Relaxed structures from a DFT study of the fcc Cu(111) / 7.5 Cl atoms per nm² / fcc Cu(111) junction

They can include metastable forms and reference structures, such as a clean host or a free molecule. Learned potentials proposed many of the starting structures, and made any amorphous part.

One of the parted halves (Cl4Cu60), relaxed in r2SCAN with the first 24 atoms held:
64
Lattice="8.7585 0 0 -4.3793 7.5851 0 0 0 34" pbc="T T F"
Cu 2.92 0 6.5
Cu 7.299 0 6.5
Cu 0.73 1.264 6.5
Cu 5.109 1.264 6.5
Cu -1.46 2.528 6.5
Cu 2.92 2.528 6.5
Cu 0.73 3.793 6.5
Cu 5.109 3.793 6.5
Cu -1.46 5.057 6.5
Cu 2.92 5.057 6.5
Cu -3.649 6.321 6.5
Cu 0.73 6.321 6.5
Cu 1.46 0 8.564
Cu 5.839 0 8.564
Cu -0.73 1.264 8.564
Cu 3.649 1.264 8.564
Cu 1.46 2.528 8.564
Cu 5.839 2.528 8.564
Cu -0.73 3.793 8.564
Cu 3.649 3.793 8.564
Cu -2.92 5.057 8.564
Cu 1.46 5.057 8.564
Cu -0.73 6.321 8.564
Cu 3.649 6.321 8.564
Cu 0.015 0.002 10.618
Cu 2.195 1.263 10.614
Cu 6.579 1.27 10.618
Cu 0.006 2.525 10.633
Cu 4.391 2.532 10.634
Cu -2.18 3.79 10.614
Cu 2.204 3.795 10.618
Cu 0.01 5.062 10.618
Cu 4.385 5.056 10.614
Cu -2.178 6.325 10.634
Cu 2.196 6.317 10.634
Cu 0.01 7.582 10.614
Cu 2.941 0.01 12.689
Cu 7.318 0.005 12.656
Cu 0.75 1.26 12.715
Cu 5.13 1.258 12.677
Cu -1.449 2.53 12.715
Cu 2.928 2.53 12.677
Cu 0.749 3.797 12.656
Cu 5.131 3.802 12.689
Cu -1.439 5.051 12.677
Cu 2.94 5.052 12.716
Cu -3.641 6.323 12.678
Cu 0.74 6.323 12.715
Cu 1.472 0.029 14.731
Cu -0.718 1.26 14.733
Cu 3.663 1.262 14.714
Cu 1.476 2.517 14.719
Cu 5.882 2.541 14.729
Cu -0.728 3.788 14.72
Cu 3.661 3.822 14.731
Cu -2.906 5.054 14.714
Cu 1.471 5.052 14.733
Cu -0.687 6.334 14.729
Cu 3.665 6.31 14.719
Cu 1.462 7.58 14.72
Cl 4.405 2.545 16.56
Cl 0.731 3.765 16.575
Cl -2.165 6.335 16.56
Cl 2.922 7.561 16.575

One of the parted halves (ClCu60), relaxed in r2SCAN with the first 24 atoms held:
61
Lattice="8.7585 0 0 -4.3793 7.5851 0 0 0 34" pbc="T T F"
Cu 2.189 1.234 25.277
Cu 6.569 1.234 25.277
Cu 0 2.498 25.277
Cu 4.379 2.498 25.277
Cu 2.189 3.762 25.277
Cu 6.569 3.762 25.277
Cu 0 5.026 25.277
Cu 4.379 5.026 25.277
Cu -2.19 6.291 25.277
Cu 2.189 6.291 25.277
Cu 0 7.555 25.277
Cu 4.379 7.555 25.277
Cu 0.73 1.234 27.342
Cu 5.109 1.234 27.342
Cu 2.919 2.498 27.342
Cu 7.299 2.498 27.342
Cu 0.73 3.762 27.342
Cu 5.109 3.762 27.342
Cu -1.46 5.026 27.342
Cu 2.919 5.026 27.342
Cu 0.73 6.291 27.342
Cu 5.109 6.291 27.342
Cu -1.46 7.555 27.342
Cu 2.919 7.555 27.342
Cl 5.816 2.495 17.238
Cu 2.177 1.223 19.131
Cu 6.593 1.188 19.054
Cu 0.035 2.497 19.149
Cu 4.319 2.498 19.062
Cu -2.166 3.806 19.055
Cu 2.177 3.773 19.131
Cu 0.012 5.027 19.128
Cu 4.356 5.06 19.143
Cu -2.199 6.302 19.127
Cu 2.18 6.277 19.123
Cu -0.022 7.519 19.143
Cu 4.389 7.552 19.129
Cu 5.105 1.241 21.138
Cu 2.934 2.497 21.14
Cu 7.279 2.497 21.137
Cu 5.105 3.754 21.137
Cu -1.479 5.005 21.135
Cu 2.899 7.574 21.135
Cu 0.719 1.232 21.177
Cu 0.718 3.761 21.178
Cu 2.912 5.025 21.174
Cu 0.723 6.292 21.175
Cu 5.103 6.287 21.176
Cu -1.466 7.556 21.175
Cu 3.65 1.235 23.22
Cu 8.021 1.238 23.221
Cu 1.466 2.497 23.211
Cu 5.835 2.498 23.215
Cu -0.737 3.757 23.222
Cu 3.65 3.762 23.22
Cu 1.455 5.026 23.221
Cu 5.833 5.02 23.221
Cu -0.738 6.281 23.21
Cu 3.64 6.299 23.211
Cu -2.924 7.554 23.222
Cu 1.453 7.559 23.221

One of the parted halves (ClCu60), relaxed in r2SCAN with the first 24 atoms held:
61
Lattice="8.7585 0 0 -4.3793 7.5851 0 0 0 34" pbc="T T F"
Cu 2.92 0 6.5
Cu 7.299 0 6.5
Cu 0.73 1.264 6.5
Cu 5.109 1.264 6.5
Cu -1.46 2.528 6.5
Cu 2.92 2.528 6.5
Cu 0.73 3.793 6.5
Cu 5.109 3.793 6.5
Cu -1.46 5.057 6.5
Cu 2.92 5.057 6.5
Cu -3.649 6.321 6.5
Cu 0.73 6.321 6.5
Cu 1.46 0 8.564
Cu 5.839 0 8.564
Cu -0.73 1.264 8.564
Cu 3.649 1.264 8.564
Cu 1.46 2.528 8.564
Cu 5.839 2.528 8.564
Cu -0.73 3.793 8.564
Cu 3.649 3.793 8.564
Cu -2.92 5.057 8.564
Cu 1.46 5.057 8.564
Cu -0.73 6.321 8.564
Cu 3.649 6.321 8.564
Cu 0.006 0.004 10.621
Cu 4.383 0 10.621
Cu 2.188 1.263 10.622
Cu 6.576 1.268 10.62
Cu 0.004 2.527 10.626
Cu 4.373 2.528 10.63
Cu -2.183 3.787 10.62
Cu 2.189 3.792 10.622
Cu 0.005 5.052 10.62
Cu 4.383 5.056 10.62
Cu -2.181 6.311 10.631
Cu 2.198 6.33 10.631
Cu 2.926 0 12.667
Cu 7.318 0.02 12.707
Cu 0.733 1.271 12.704
Cu 5.12 1.263 12.666
Cu -1.441 2.527 12.705
Cu 2.903 2.528 12.702
Cu 0.732 3.784 12.704
Cu 5.12 3.791 12.666
Cu -1.44 5.035 12.707
Cu 2.926 5.054 12.666
Cu -3.643 6.322 12.666
Cu 0.736 6.318 12.667
Cu 3.662 1.254 14.71
Cu 5.806 2.527 14.696
Cu 3.663 3.801 14.711
Cu 1.481 5.089 14.698
Cu 5.827 5.058 14.715
Cu -0.723 6.332 14.717
Cu 3.658 6.306 14.716
Cu -2.898 7.549 14.698
Cu 1.449 7.582 14.715
Cu 8.005 1.218 14.79
Cu 1.515 2.527 14.783
Cu -0.754 3.836 14.789
Cl 0.003 2.529 16.607

One of the parted halves (Cl4Cu60), relaxed in r2SCAN with the first 24 atoms held:
64
Lattice="8.7585 0 0 -4.3793 7.5851 0 0 0 34" pbc="T T F"
Cu 2.189 1.234 25.277
Cu 6.569 1.234 25.277
Cu 0 2.498 25.277
Cu 4.379 2.498 25.277
Cu 2.189 3.762 25.277
Cu 6.569 3.762 25.277
Cu 0 5.026 25.277
Cu 4.379 5.026 25.277
Cu -2.19 6.291 25.277
Cu 2.189 6.291 25.277
Cu 0 7.555 25.277
Cu 4.379 7.555 25.277
Cu 0.73 1.234 27.342
Cu 5.109 1.234 27.342
Cu 2.919 2.498 27.342
Cu 7.299 2.498 27.342
Cu 0.73 3.762 27.342
Cu 5.109 3.762 27.342
Cu -1.46 5.026 27.342
Cu 2.919 5.026 27.342
Cu 0.73 6.291 27.342
Cu 5.109 6.291 27.342
Cu -1.46 7.555 27.342
Cu 2.919 7.555 27.342
Cl 0.729 1.262 17.266
Cl 5.814 2.482 17.281
Cl 2.919 5.054 17.267
Cl -0.753 6.277 17.281
Cu 2.188 1.24 19.121
Cu 6.559 1.206 19.11
Cu -0.015 2.51 19.123
Cu 4.337 2.487 19.112
Cu 2.179 3.768 19.108
Cu 6.557 3.765 19.127
Cu -0.01 4.998 19.11
Cu 4.378 5.032 19.122
Cu -2.231 6.279 19.111
Cu 2.175 6.303 19.123
Cu -0.012 7.558 19.127
Cu 4.369 7.56 19.107
Cu 2.911 2.497 21.126
Cu 0.711 3.768 21.126
Cu 5.1 6.29 21.126
Cu 2.9 7.56 21.126
Cu 0.712 1.23 21.185
Cu 5.088 1.224 21.152
Cu 7.292 2.497 21.164
Cu 5.089 3.769 21.164
Cu -1.481 5.017 21.152
Cu 2.901 5.023 21.185
Cu 0.722 6.29 21.164
Cu -1.48 7.562 21.164
Cu 3.64 1.237 23.227
Cu 8.014 1.232 23.224
Cu 1.454 2.502 23.208
Cu 5.828 2.495 23.208
Cu -0.735 3.764 23.228
Cu 3.64 3.757 23.223
Cu 1.446 5.025 23.224
Cu 5.83 5.03 23.227
Cu -0.741 6.287 23.208
Cu 3.644 6.295 23.208
Cu -2.929 7.55 23.223
Cu 1.455 7.556 23.228

One of the parted halves (ClCu60), relaxed in r2SCAN with the first 24 atoms held:
61
Lattice="8.7585 0 0 -4.3793 7.5851 0 0 0 34" pbc="T T F"
Cu 2.92 0 6.5
Cu 7.299 0 6.5
Cu 0.73 1.264 6.5
Cu 5.109 1.264 6.5
Cu -1.46 2.528 6.5
Cu 2.92 2.528 6.5
Cu 0.73 3.793 6.5
Cu 5.109 3.793 6.5
Cu -1.46 5.057 6.5
Cu 2.92 5.057 6.5
Cu -3.649 6.321 6.5
Cu 0.73 6.321 6.5
Cu 1.46 0 8.564
Cu 5.839 0 8.564
Cu -0.73 1.264 8.564
Cu 3.649 1.264 8.564
Cu 1.46 2.528 8.564
Cu 5.839 2.528 8.564
Cu -0.73 3.793 8.564
Cu 3.649 3.793 8.564
Cu -2.92 5.057 8.564
Cu 1.46 5.057 8.564
Cu -0.73 6.321 8.564
Cu 3.649 6.321 8.564
Cu 0.004 0 10.62
Cu 4.384 0.005 10.621
Cu 2.196 1.269 10.621
Cu 6.567 1.265 10.621
Cu -0.007 2.528 10.631
Cu 4.384 2.529 10.627
Cu 2.196 3.788 10.621
Cu 6.567 3.793 10.621
Cu 0.004 5.057 10.62
Cu 4.384 5.053 10.62
Cu -2.181 6.33 10.631
Cu 2.198 6.311 10.631
Cu 2.938 0.021 12.707
Cu 7.304 0.002 12.666
Cu 0.74 1.264 12.666
Cu 5.111 1.273 12.704
Cu 2.937 2.53 12.706
Cu 7.282 2.529 12.703
Cu 0.739 3.793 12.665
Cu 5.111 3.786 12.704
Cu 2.938 5.037 12.707
Cu -1.455 5.055 12.667
Cu -3.644 6.32 12.667
Cu 0.735 6.323 12.667
Cu -0.72 1.254 14.711
Cu 1.422 2.53 14.695
Cu -0.719 3.804 14.712
Cu -2.9 5.091 14.7
Cu 1.447 5.06 14.715
Cu -0.724 6.308 14.716
Cu 3.657 6.335 14.717
Cu -2.932 7.582 14.714
Cu 1.481 7.552 14.698
Cu 3.623 1.22 14.79
Cu 5.895 2.529 14.783
Cu 3.623 3.837 14.79
Cl 4.391 2.531 16.606

One of the parted halves (Cl4Cu60), relaxed in r2SCAN with the first 24 atoms held:
64
Lattice="8.7585 0 0 -4.3793 7.5851 0 0 0 34" pbc="T T F"
Cu 2.189 1.234 25.277
Cu 6.569 1.234 25.277
Cu 0 2.498 25.277
Cu 4.379 2.498 25.277
Cu 2.189 3.762 25.277
Cu 6.569 3.762 25.277
Cu 0 5.026 25.277
Cu 4.379 5.026 25.277
Cu -2.19 6.291 25.277
Cu 2.189 6.291 25.277
Cu 0 7.555 25.277
Cu 4.379 7.555 25.277
Cu 0.73 1.234 27.342
Cu 5.109 1.234 27.342
Cu 2.919 2.498 27.342
Cu 7.299 2.498 27.342
Cu 0.73 3.762 27.342
Cu 5.109 3.762 27.342
Cu -1.46 5.026 27.342
Cu 2.919 5.026 27.342
Cu 0.73 6.291 27.342
Cu 5.109 6.291 27.342
Cu -1.46 7.555 27.342
Cu 2.919 7.555 27.342
Cl -0.75 3.758 17.276
Cl 3.63 3.761 17.277
Cl -2.938 7.555 17.276
Cl 1.446 7.553 17.277
Cu 2.189 1.249 19.119
Cu 6.568 1.25 19.12
Cu -0.001 2.48 19.119
Cu 4.378 2.48 19.119
Cu 2.156 3.761 19.12
Cu 6.536 3.761 19.12
Cu -0.002 5.041 19.117
Cu 4.378 5.042 19.119
Cu -2.191 6.273 19.118
Cu 2.189 6.273 19.12
Cu -0.033 7.553 19.119
Cu 4.346 7.554 19.12
Cu 0.708 1.246 21.153
Cu 5.087 1.245 21.153
Cu 2.897 2.485 21.153
Cu 7.277 2.485 21.153
Cu 0.73 3.762 21.152
Cu 5.11 3.761 21.153
Cu -1.482 5.038 21.153
Cu 2.897 5.038 21.153
Cu 0.707 6.277 21.153
Cu 5.087 6.278 21.153
Cu -1.459 7.554 21.152
Cu 2.92 7.554 21.153
Cu 3.64 1.233 23.23
Cu 8.019 1.233 23.23
Cu 1.451 2.498 23.23
Cu 5.83 2.498 23.231
Cu -0.738 3.762 23.197
Cu 3.641 3.762 23.198
Cu 1.451 5.026 23.23
Cu 5.83 5.026 23.23
Cu -0.739 6.291 23.23
Cu 3.64 6.291 23.23
Cu -2.928 7.555 23.197
Cu 1.452 7.554 23.198

One of the parted halves (Cl4Cu60), relaxed in r2SCAN with the first 24 atoms held:
64
Lattice="8.7585 0 0 -4.3793 7.5851 0 0 0 34" pbc="T T F"
Cu 2.92 0 6.5
Cu 7.299 0 6.5
Cu 0.73 1.264 6.5
Cu 5.109 1.264 6.5
Cu -1.46 2.528 6.5
Cu 2.92 2.528 6.5
Cu 0.73 3.793 6.5
Cu 5.109 3.793 6.5
Cu -1.46 5.057 6.5
Cu 2.92 5.057 6.5
Cu -3.649 6.321 6.5
Cu 0.73 6.321 6.5
Cu 1.46 0 8.564
Cu 5.839 0 8.564
Cu -0.73 1.264 8.564
Cu 3.649 1.264 8.564
Cu 1.46 2.528 8.564
Cu 5.839 2.528 8.564
Cu -0.73 3.793 8.564
Cu 3.649 3.793 8.564
Cu -2.92 5.057 8.564
Cu 1.46 5.057 8.564
Cu -0.73 6.321 8.564
Cu 3.649 6.321 8.564
Cu 0.012 0 10.632
Cu 4.391 0 10.632
Cu 2.191 1.266 10.618
Cu 6.571 1.266 10.618
Cu 0.009 2.527 10.614
Cu 4.388 2.527 10.614
Cu -2.186 3.792 10.632
Cu 2.193 3.792 10.632
Cu 0.009 5.058 10.614
Cu 4.388 5.058 10.614
Cu -2.188 6.319 10.618
Cu 2.191 6.319 10.618
Cu 2.925 0 12.656
Cu 7.305 0 12.656
Cu 0.743 1.269 12.715
Cu 5.123 1.269 12.715
Cu -1.445 2.522 12.677
Cu 2.934 2.522 12.677
Cu 0.73 3.792 12.689
Cu 5.109 3.792 12.689
Cu -1.445 5.063 12.677
Cu 2.934 5.063 12.677
Cu -3.636 6.316 12.715
Cu 0.744 6.316 12.715
Cu 1.475 0 14.735
Cu 5.854 0 14.735
Cu -0.71 1.27 14.718
Cu 3.669 1.27 14.718
Cu 1.444 2.512 14.73
Cu 5.823 2.512 14.73
Cu -0.718 3.793 14.715
Cu 3.66 3.792 14.715
Cu 1.444 5.073 14.73
Cu 5.823 5.073 14.73
Cu -0.71 6.315 14.717
Cu 3.669 6.315 14.717
Cl 2.958 -0.001 16.576
Cl 7.34 -0.001 16.576
Cl 2.18 3.792 16.562
Cl 6.561 3.793 16.562

One of the parted halves (ClCu60), relaxed in r2SCAN with the first 24 atoms held:
61
Lattice="8.7585 0 0 -4.3793 7.5851 0 0 0 34" pbc="T T F"
Cu 2.189 1.234 25.277
Cu 6.569 1.234 25.277
Cu 0 2.498 25.277
Cu 4.379 2.498 25.277
Cu 2.189 3.762 25.277
Cu 6.569 3.762 25.277
Cu 0 5.026 25.277
Cu 4.379 5.026 25.277
Cu -2.19 6.291 25.277
Cu 2.189 6.291 25.277
Cu 0 7.555 25.277
Cu 4.379 7.555 25.277
Cu 0.73 1.234 27.342
Cu 5.109 1.234 27.342
Cu 2.919 2.498 27.342
Cu 7.299 2.498 27.342
Cu 0.73 3.762 27.342
Cu 5.109 3.762 27.342
Cu -1.46 5.026 27.342
Cu 2.919 5.026 27.342
Cu 0.73 6.291 27.342
Cu 5.109 6.291 27.342
Cu -1.46 7.555 27.342
Cu 2.919 7.555 27.342
Cl -2.943 7.555 17.237
Cu 6.556 1.242 19.132
Cu 2.215 1.276 19.052
Cu -0.019 2.532 19.144
Cu 4.39 2.5 19.126
Cu 6.561 3.747 19.126
Cu 2.183 3.774 19.125
Cu 0.012 5.023 19.127
Cu 4.358 4.991 19.142
Cu -2.165 6.245 19.052
Cu 2.176 6.279 19.13
Cu 0.035 7.554 19.147
Cu 4.322 7.553 19.062
Cu 0.728 1.225 21.138
Cu 2.9 2.476 21.134
Cu -1.479 5.046 21.134
Cu 5.106 6.297 21.138
Cu -1.478 7.553 21.136
Cu 2.935 7.553 21.14
Cu 5.099 1.233 21.176
Cu 7.293 2.495 21.175
Cu 0.724 3.76 21.175
Cu 5.103 3.763 21.174
Cu 2.913 5.027 21.174
Cu 0.719 6.289 21.176
Cu 3.642 1.229 23.22
Cu 8.029 1.233 23.22
Cu 1.455 2.493 23.221
Cu 5.835 2.497 23.221
Cu -0.739 3.771 23.211
Cu 3.641 3.752 23.21
Cu 1.455 5.026 23.221
Cu 5.833 5.03 23.221
Cu -0.737 6.295 23.22
Cu 3.65 6.29 23.22
Cu -2.924 7.554 23.216
Cu 1.465 7.555 23.21

One of the parted halves (Cl2Cu60), relaxed in r2SCAN with the first 24 atoms held:
62
Lattice="8.7585 0 0 -4.3793 7.5851 0 0 0 34" pbc="T T F"
Cu 2.92 0 6.5
Cu 7.299 0 6.5
Cu 0.73 1.264 6.5
Cu 5.109 1.264 6.5
Cu -1.46 2.528 6.5
Cu 2.92 2.528 6.5
Cu 0.73 3.793 6.5
Cu 5.109 3.793 6.5
Cu -1.46 5.057 6.5
Cu 2.92 5.057 6.5
Cu -3.649 6.321 6.5
Cu 0.73 6.321 6.5
Cu 1.46 0 8.564
Cu 5.839 0 8.564
Cu -0.73 1.264 8.564
Cu 3.649 1.264 8.564
Cu 1.46 2.528 8.564
Cu 5.839 2.528 8.564
Cu -0.73 3.793 8.564
Cu 3.649 3.793 8.564
Cu -2.92 5.057 8.564
Cu 1.46 5.057 8.564
Cu -0.73 6.321 8.564
Cu 3.649 6.321 8.564
Cu 0.006 0.004 10.617
Cu 2.199 1.254 10.63
Cu 6.567 1.273 10.638
Cu 0.009 2.528 10.617
Cu 4.38 2.528 10.617
Cu -2.183 3.797 10.617
Cu 2.191 3.788 10.618
Cu 0.01 5.047 10.63
Cu 4.377 5.066 10.638
Cu -2.181 6.321 10.617
Cu 2.19 6.321 10.617
Cu 0.001 7.58 10.618
Cu 5.118 3.791 12.649
Cu 2.928 7.584 12.649
Cu 0.747 1.266 12.683
Cu 5.089 1.262 12.685
Cu 2.92 2.521 12.682
Cu -1.437 2.55 12.686
Cu 0.743 3.781 12.727
Cu -1.442 5.058 12.683
Cu 2.9 5.054 12.685
Cu -3.627 6.343 12.686
Cu 0.731 6.313 12.682
Cu -1.446 7.574 12.727
Cu 5.871 0.019 14.679
Cu 8.004 1.25 14.68
Cu 1.462 2.53 14.744
Cu 5.841 2.532 14.693
Cu 3.682 3.811 14.679
Cu 5.814 5.042 14.68
Cu -0.728 6.322 14.744
Cu 3.651 6.325 14.693
Cu 3.715 1.275 14.77
Cu -0.766 3.747 14.773
Cu 1.526 5.067 14.771
Cu -2.956 7.539 14.773
Cl 2.204 1.256 16.59
Cl 0.015 5.049 16.59

One of the parted halves (Cl3Cu60), relaxed in r2SCAN with the first 24 atoms held:
63
Lattice="8.7585 0 0 -4.3793 7.5851 0 0 0 34" pbc="T T F"
Cu 2.189 1.234 25.277
Cu 6.569 1.234 25.277
Cu 0 2.498 25.277
Cu 4.379 2.498 25.277
Cu 2.189 3.762 25.277
Cu 6.569 3.762 25.277
Cu 0 5.026 25.277
Cu 4.379 5.026 25.277
Cu -2.19 6.291 25.277
Cu 2.189 6.291 25.277
Cu 0 7.555 25.277
Cu 4.379 7.555 25.277
Cu 0.73 1.234 27.342
Cu 5.109 1.234 27.342
Cu 2.919 2.498 27.342
Cu 7.299 2.498 27.342
Cu 0.73 3.762 27.342
Cu 5.109 3.762 27.342
Cu -1.46 5.026 27.342
Cu 2.919 5.026 27.342
Cu 0.73 6.291 27.342
Cu 5.109 6.291 27.342
Cu -1.46 7.555 27.342
Cu 2.919 7.555 27.342
Cl -0.72 3.763 17.265
Cl 3.658 3.759 17.266
Cl 2.88 7.554 17.253
Cu 6.542 1.233 19.108
Cu 4.377 2.45 19.09
Cu 0.035 2.472 19.093
Cu 2.182 3.752 19.115
Cu 6.561 3.769 19.115
Cu 4.414 5.049 19.094
Cu -0.002 5.071 19.088
Cu 2.163 6.288 19.109
Cu -4.352 7.553 19.077
Cu 2.192 1.204 19.18
Cu -2.187 6.317 19.18
Cu -0.045 7.553 19.167
Cu 0.701 1.239 21.139
Cu 5.107 1.255 21.141
Cu 7.287 2.489 21.145
Cu 0.734 3.756 21.135
Cu 5.114 3.767 21.136
Cu 2.908 5.033 21.145
Cu 0.727 6.267 21.14
Cu 5.08 6.284 21.139
Cu 2.915 2.509 21.181
Cu -1.464 5.013 21.181
Cu -1.459 7.554 21.208
Cu 2.909 7.553 21.168
Cu 3.65 1.238 23.226
Cu 8.021 1.234 23.224
Cu 1.452 2.494 23.224
Cu 5.835 2.504 23.227
Cu -0.728 3.754 23.211
Cu 3.652 3.769 23.211
Cu 1.456 5.019 23.227
Cu 5.832 5.029 23.223
Cu -0.729 6.285 23.225
Cu 3.642 6.289 23.224
Cu -2.932 7.554 23.209
Cu 1.447 7.554 23.205
